Relaxed surfaces of La2Ir2O7 (Fd-3m)

Miller indices refer to the conventional cell with roughly a = 10.4 Å. A slab's termination, or an adsorbate's site, needn't be the most stable one. Unless it was free, the lattice is the bulk crystal's, which may come from another functional.

A (111) slab (8 Ir, 8 La and 28 O atoms), relaxed in PBEsol with the first 18 atoms held:
44
Lattice="7.3733 0 0 -3.6867 6.3855 0 0 0 26.1755" pbc="T T F"
O 0.339 2.324 11.383
O 3.348 2.324 11.383
O 1.843 4.93 11.383
Ir 1.843 1.064 11.859
La 5.53 1.064 11.859
Ir 0 4.257 11.859
Ir 3.687 4.257 11.859
O -1.843 3.584 12.335
O -3.348 6.19 12.335
O -0.339 6.19 12.335
O 1.843 1.455 13.84
O 0.339 4.062 13.84
O 3.348 4.062 13.84
O 5.53 1.064 14.117
La 0 0 14.869
La 3.687 0 14.869
La -1.843 3.193 14.869
Ir 1.843 3.193 14.869
O 1.843 3.193 8.006
O -1.843 3.562 8.023
O -3.367 6.201 8.023
O -0.32 6.201 8.023
La 0.011 2.135 8.745
La 3.675 2.135 8.745
La 1.843 5.308 8.745
Ir -1.843 5.321 8.955
O 5.53 1.064 9.604
O 1.843 0.65 9.957
O -0.359 4.464 9.957
O 4.045 4.464 9.957
O 0.307 2.306 15.81
O 3.379 2.306 15.81
O 1.843 4.966 15.81
O -1.843 5.321 15.83
O 3.977 0.168 17.387
O 7.083 0.168 17.387
O 5.53 2.857 17.387
Ir 0.063 2.165 17.77
Ir 3.624 2.165 17.77
Ir 1.843 5.249 17.77
La -1.843 5.321 18.042
O 1.843 1.511 18.247
O 0.387 4.033 18.247
O 3.299 4.033 18.247

A (110) slab (12 Ir, 12 La and 42 O atoms), relaxed in PBEsol with the first 22 atoms held:
66
Lattice="7.3733 0 0 0 10.4275 0 0 0 25.1952" pbc="T T F"
O 4.025 1.303 11.507
O 7.035 1.303 11.507
O 0.339 9.124 11.507
O 3.348 9.124 11.507
La 1.843 2.607 11.845
Ir 5.53 2.607 11.845
Ir 1.843 7.821 11.845
La 5.53 7.821 11.845
O 4.025 3.91 12.184
O 7.035 3.91 12.184
O 0.339 6.517 12.184
O 3.348 6.517 12.184
La 0 0 13.689
La 3.687 0 13.689
O 1.843 1.303 13.689
O 5.53 1.782 13.689
O 1.843 4.389 13.689
Ir 0 5.214 13.689
Ir 3.687 5.214 13.689
O 5.53 6.038 13.689
O 1.843 8.645 13.689
O 5.53 9.124 13.689
O 3.924 3.654 7.916
O 7.136 3.654 7.916
O 0.237 6.774 7.916
O 3.449 6.774 7.916
La 1.843 2.388 8.099
La 5.53 8.04 8.099
Ir 5.53 2.531 8.391
Ir 1.843 7.897 8.391
O 4.104 1.247 8.584
O 6.956 1.247 8.584
O 0.417 9.18 8.584
O 3.269 9.18 8.584
La 0 5.214 9.661
La 3.687 5.214 9.661
O 1.843 3.782 9.833
O 5.53 6.646 9.833
Ir 0 0 10.011
Ir 3.687 0 10.011
O 1.843 0.845 9.998
O 5.53 9.583 9.998
O 5.53 3.469 10.081
O 1.843 6.959 10.081
O 3.983 3.969 15.176
O 7.077 3.969 15.176
O 0.296 6.458 15.176
O 3.391 6.458 15.176
La 1.843 2.753 15.649
Ir 5.53 2.819 15.604
Ir 1.843 7.608 15.604
La 5.53 7.674 15.649
O 4.065 1.782 16.317
O 6.995 1.782 16.317
O 0.378 8.646 16.317
O 3.309 8.646 16.317
Ir 0 0 16.708
Ir 3.687 0 16.708
O 1.843 0.471 16.752
O 5.53 9.957 16.752
O 5.53 3.784 17.321
O 1.843 6.644 17.321
La 0 5.214 17.472
La 3.687 5.214 17.472
O 1.843 3.851 17.571
O 5.53 6.577 17.571

A (331) slab (20 Ir, 20 La and 70 O atoms), relaxed in PBEsol with the first 44 atoms held:
110
Lattice="7.3733 0 0 3.6867 16.0698 0 0 0 27.4425" pbc="T T F"
O 5.53 5.877 11.628
Ir 3.687 5.075 11.817
Ir 7.373 5.075 11.817
Ir 5.53 13.11 11.817
La 9.217 13.11 11.817
O 1.843 4.272 12.006
O 4.025 11.919 12.446
O 7.035 11.919 12.446
O 5.53 1.735 12.604
O 1.843 1.269 12.714
La 0 0 13.013
La 3.687 0 13.013
O 3.348 6.689 12.983
O 7.712 6.689 12.983
Ir 1.843 8.035 13.013
La 5.53 8.035 13.013
O 3.348 9.381 13.044
O 7.712 9.381 13.044
O 9.217 14.801 13.312
O 5.53 14.335 13.422
O 4.025 4.151 13.581
O 7.035 4.151 13.581
O 9.217 11.798 14.02
La 1.843 2.96 14.209
Ir 5.53 2.96 14.209
Ir 3.687 10.995 14.209
Ir 7.373 10.995 14.209
O 5.53 10.192 14.399
O 4.025 1.769 14.838
O 7.035 1.769 14.838
O 1.843 7.655 14.997
O 5.53 7.189 15.107
La 3.687 5.92 15.406
La 7.373 5.92 15.406
O 4.025 12.609 15.375
O 7.035 12.609 15.375
Ir 5.53 13.955 15.406
La 9.217 13.955 15.406
O 4.025 15.302 15.436
O 7.035 15.302 15.436
O 1.843 4.652 15.705
O 5.53 4.186 15.814
O 3.348 10.072 15.973
O 7.712 10.072 15.973
O 5.53 5.471 7.771
O 1.843 5.821 8.005
La 9.217 12.481 8.136
O 3.921 11.253 8.25
O 7.139 11.253 8.25
La 3.684 4.255 8.32
La 7.376 4.255 8.32
O 1.843 2.922 8.39
Ir 5.53 12.439 8.411
O 4.119 13.773 8.351
O 6.941 13.773 8.351
O 5.53 2.643 8.725
O 3.366 8.226 8.913
O 7.694 8.226 8.913
La 5.53 7.197 9.221
O 5.53 15.955 9.359
Ir 1.843 7.105 9.498
Ir 3.746 15.22 9.533
Ir 7.314 15.22 9.533
O 9.217 14.439 9.615
O 3.35 5.952 10.108
O 7.71 5.952 10.108
O 9.217 11.547 10.142
O 5.53 11.891 10.277
La 3.652 10.081 10.35
La 7.408 10.081 10.35
La 1.843 2.065 10.466
O 4.036 0.803 10.63
O 7.024 0.803 10.63
Ir 5.53 2.161 10.629
O 3.998 3.448 10.701
O 7.062 3.448 10.701
O 5.53 8.88 10.851
O 9.217 8.368 11.058
O 3.994 14.282 11.257
O 7.066 14.282 11.257
O 1.843 1.641 16.352
Ir 3.669 0.842 16.569
Ir 7.391 0.842 16.569
Ir 9.217 8.999 16.604
La 5.53 8.973 16.707
O 5.53 0.045 16.811
O 3.324 7.922 17.32
O 7.736 7.922 17.32
O 5.53 13.518 17.284
O 3.942 2.485 17.541
O 7.118 2.485 17.541
O 9.217 13.294 17.588
Ir 5.53 3.592 17.92
La 1.843 3.559 17.952
La 3.67 11.848 17.967
La 7.39 11.848 17.967
O 9.217 10.351 18.101
O 5.53 6.834 18.216
O 5.53 10.605 18.221
O 4.106 15.977 18.225
O 6.954 15.977 18.225
Ir 3.697 6.359 18.384
Ir 7.363 6.359 18.384
O 1.843 5.925 18.626
Ir 5.53 14.762 18.741
O 4.107 4.555 18.816
O 6.953 4.555 18.816
La 9.217 14.993 18.979
O 3.924 13.741 19.427
O 7.136 13.741 19.427
